Relaxed crystal structures

Sr5Pt2Zn5 (C2/m), relaxed in r2SCAN:
{"group": "C2/m", "cell": {"a": 16.338, "b": 4.315, "c": 11.958, "beta": 129.03}, "sites": [["Sr", "2a", 0, 0, 0], ["Sr", "4i", 0.3002, 0, 0.4143], ["Sr", "4i", 0.381, 0, 0.1812], ["Pt", "4i", 0.3896, 0, 0.7379], ["Zn", "2c", 0, 0, 0.5], ["Zn", "4i", 0.0662, 0, 0.3287], ["Zn", "4i", 0.294, 0, 0.8426]]}

NiPtZn2 (P4/mmm), relaxed in r2SCAN:
{"group": "P4/mmm", "cell": {"a": 2.823, "c": 6.462}, "sites": [["Pt", "1a", 0, 0, 0], ["Ni", "1b", 0, 0, 0.5], ["Zn", "2h", 0.5, 0.5, 0.27]]}

Ni5PtZn2 (I4/mmm), relaxed in r2SCAN:
{"group": "I4/mmm", "cell": {"a": 5.084, "c": 7.301}, "sites": [["Pt", "2a", 0, 0, 0], ["Ni", "2b", 0, 0, 0.5], ["Zn", "4c", 0, 0.5, 0], ["Ni", "8f", 0.25, 0.25, 0.25]]}

Ni5PtZn2 (I4/mmm), relaxed in BEEF-vdW:
{"group": "I4/mmm", "cell": {"a": 5.186, "c": 7.42}, "sites": [["Pt", "2a", 0, 0, 0], ["Ni", "2b", 0, 0, 0.5], ["Zn", "4c", 0, 0.5, 0], ["Ni", "8f", 0.25, 0.25, 0.25]]}

Ni5PtZn2 (P-4m2), relaxed in r2SCAN:
{"group": "P-4m2", "cell": {"a": 3.666, "c": 6.993}, "sites": [["Pt", "1a", 0, 0, 0], ["Ni", "1b", 0.5, 0.5, 0], ["Ni", "1c", 0.5, 0.5, 0.5], ["Ni", "1d", 0, 0, 0.5], ["Ni", "2g", 0, 0.5, 0.2602], ["Zn", "2g", 0, 0.5, 0.7392]]}

Ta4PtZn2 (Cmmm), relaxed in r2SCAN:
{"group": "Cmmm", "cell": {"a": 5.061, "b": 8.759, "c": 5.106}, "sites": [["Pt", "2b", 0.5, 0, 0], ["Zn", "4e", 0.25, 0.25, 0], ["Ta", "4k", 0, 0, 0.2598], ["Ta", "4j", 0, 0.3316, 0.5]]}

Ta5PtZn2 (P-4m2), relaxed in r2SCAN:
{"group": "P-4m2", "cell": {"a": 5.089, "c": 5.111}, "sites": [["Pt", "1a", 0, 0, 0], ["Ta", "1d", 0, 0, 0.5], ["Ta", "4k", 0.2528, 0.5, 0.2513], ["Zn", "2g", 0, 0.5, 0.7455]]}

Ta19Pt3Zn8 (Cm), relaxed in r2SCAN:
{"group": "Cm", "cell": {"a": 13.838, "b": 13.791, "c": 5.166, "beta": 90.33}, "sites": [["Pt", "2a", 0, 0, 0], ["Pt", "2a", 0.5011, 0, 0.4933], ["Pt", "2a", 0.1831, 0, 0.2585], ["Ta", "2a", 0.1826, 0, 0.7571], ["Ta", "2a", 0.8168, 0, 0.2429], ["Ta", "2a", 0.8231, 0, 0.7439], ["Ta", "4b", 0.4999, 0.183, 0.2475], ["Ta", "4b", 0.5008, 0.1814, 0.7454], ["Ta", "2a", 0.4032, 0, -0.0137], ["Ta", "2a", 0.605, 0, -0.0001], ["Ta", "4b", 0.499, 0.3966, 0.4849], ["Ta", "4b", 0.298, 0.1645, -0.0111], ["Ta", "4b", 0.7028, 0.1694, -0.0023], ["Ta", "4b", 0.6667, 0.3012, 0.5004], ["Ta", "4b", 0.3307, 0.2964, 0.4955], ["Zn", "4b", 0.4033, 0.336, -0.0075], ["Zn", "4b", 0.5944, 0.3386, -0.004], ["Zn", "4b", 0.3381, 0.0942, 0.4922], ["Zn", "4b", 0.6634, 0.0961, 0.4981]]}

Ta3Zn (Pm-3n), relaxed in r2SCAN:
{"group": "Pm-3n", "cell": {"a": 5.144}, "sites": [["Zn", "2a", 0, 0, 0], ["Ta", "6c", 0.25, 0, 0.5]]}

Ti5PtZn2 (P-4m2), relaxed in r2SCAN:
{"group": "P-4m2", "cell": {"a": 4.954, "c": 5.073}, "sites": [["Pt", "1a", 0, 0, 0], ["Ti", "1d", 0, 0, 0.5], ["Ti", "4k", 0.2511, 0.5, 0.2393], ["Zn", "2g", 0, 0.5, 0.7432]]}

Nb4PtZn2 (Cmmm), relaxed in r2SCAN:
{"group": "Cmmm", "cell": {"a": 5.099, "b": 8.793, "c": 5.079}, "sites": [["Pt", "2b", 0.5, 0, 0], ["Zn", "4e", 0.25, 0.25, 0], ["Nb", "4k", 0, 0, 0.2632], ["Nb", "4j", 0, 0.3315, 0.5]]}

V5PtZn2 (P-4m2), relaxed in r2SCAN:
{"group": "P-4m2", "cell": {"a": 4.685, "c": 4.888}, "sites": [["Pt", "1a", 0, 0, 0], ["V", "1d", 0, 0, 0.5], ["V", "4k", 0.2535, 0.5, 0.2551], ["Zn", "2g", 0, 0.5, 0.7454]]}

Ta4PtZn2 (P6/mmm), relaxed in r2SCAN:
{"group": "P6/mmm", "cell": {"a": 8.759, "c": 5.113}, "sites": [["Pt", "3f", 0.5, 0, 0], ["Zn", "6l", 0.1643, 0.3286, 0], ["Ta", "2e", 0, 0, 0.2628], ["Ta", "4h", "1/3", "2/3", 0.2572], ["Ta", "6k", 0.3332, 0, 0.5]]}

Ta4PtZn2 (P6222), relaxed in r2SCAN:
{"group": "P6_222", "cell": {"a": 5.062, "c": 15.317}, "sites": [["Pt", "3c", 0.5, 0, 0], ["Zn", "6f", 0.5, 0, 0.3331], ["Ta", "6e", 0, 0, 0.0865], ["Ta", "6j", 0.3342, 0.6684, 0.5]]}

Ta4PtZn2 (I4/mmm), relaxed in r2SCAN:
{"group": "I4/mmm", "cell": {"a": 3.438, "c": 19.549}, "sites": [["Pt", "2a", 0, 0, 0], ["Ta", "4e", 0, 0, 0.4316], ["Zn", "4e", 0, 0, 0.1413], ["Ta", "4e", 0, 0, 0.2893]]}

Ta4PtZn2 (Immm), relaxed in r2SCAN:
{"group": "Immm", "cell": {"a": 2.888, "b": 3.956, "c": 20.107}, "sites": [["Pt", "2a", 0, 0, 0], ["Ta", "4i", 0, 0, 0.4315], ["Zn", "4i", 0, 0, 0.1407], ["Ta", "4i", 0, 0, 0.2899]]}
